Relaxed point defects in Sc2NbN3 (P-3m1)

Each is one defect in a periodic cell, named by the atoms that it adds and removes. Nearby atoms may have rearranged, and its site needn't be the most stable one. Unless it was free, the lattice is the bulk crystal's, which may come from another functional.

One N vacancy (N26Nb9Sc18), relaxed in r2SCAN:
53
Lattice="9.4266 0 0 -4.7133 8.1637 0 4.7133 2.7212 7.7398" pbc="T T T"
Nb 3.075 0.039 0.024
Nb 6.351 0.039 0.024
Nb 0 5.365 0.024
N 1.577 0.904 1.248
N 7.85 0.904 1.248
N 0 3.635 1.248
N 4.713 0.925 1.299
N 3.13 3.621 1.253
N 6.296 3.621 1.253
N -1.587 6.34 1.299
N 1.587 6.34 1.299
N 4.713 6.363 1.253
Sc 9.427 1.814 2.544
Sc 4.713 4.535 2.514
Sc 0 7.257 2.515
Sc 3.152 1.815 2.585
Sc 6.274 1.815 2.585
Sc 1.577 4.544 2.585
Sc 7.85 4.544 2.585
Sc 3.138 7.247 2.585
Sc 6.289 7.247 2.585
N 4.713 2.721 3.858
N 7.864 2.716 3.857
N 10.989 2.716 3.857
N 3.142 5.442 3.858
N 6.284 5.442 3.858
N 9.427 5.433 3.873
N 1.579 8.168 3.873
N 4.713 8.174 3.857
N 7.848 8.168 3.873
Sc 9.427 3.686 5.12
Sc 3.092 9.042 5.12
Sc 6.335 9.042 5.12
Sc 3.133 3.623 5.157
Sc 6.294 3.623 5.157
Sc 1.574 6.348 5.164
Sc 7.853 6.348 5.164
Sc 4.713 6.36 5.157
Sc 0 9.074 5.164
N 7.849 4.535 6.423
N 11.005 4.535 6.423
N 3.146 7.251 6.423
N 6.28 7.251 6.423
N 1.568 9.984 6.423
N 7.858 9.984 6.423
N 4.713 4.535 6.517
N 9.427 7.257 6.535
Nb 9.427 5.314 7.716
Nb 6.365 5.489 7.719
Nb 12.488 5.489 7.719
Nb 1.683 8.228 7.716
Nb 7.744 8.228 7.716
Nb 9.427 10.792 7.719
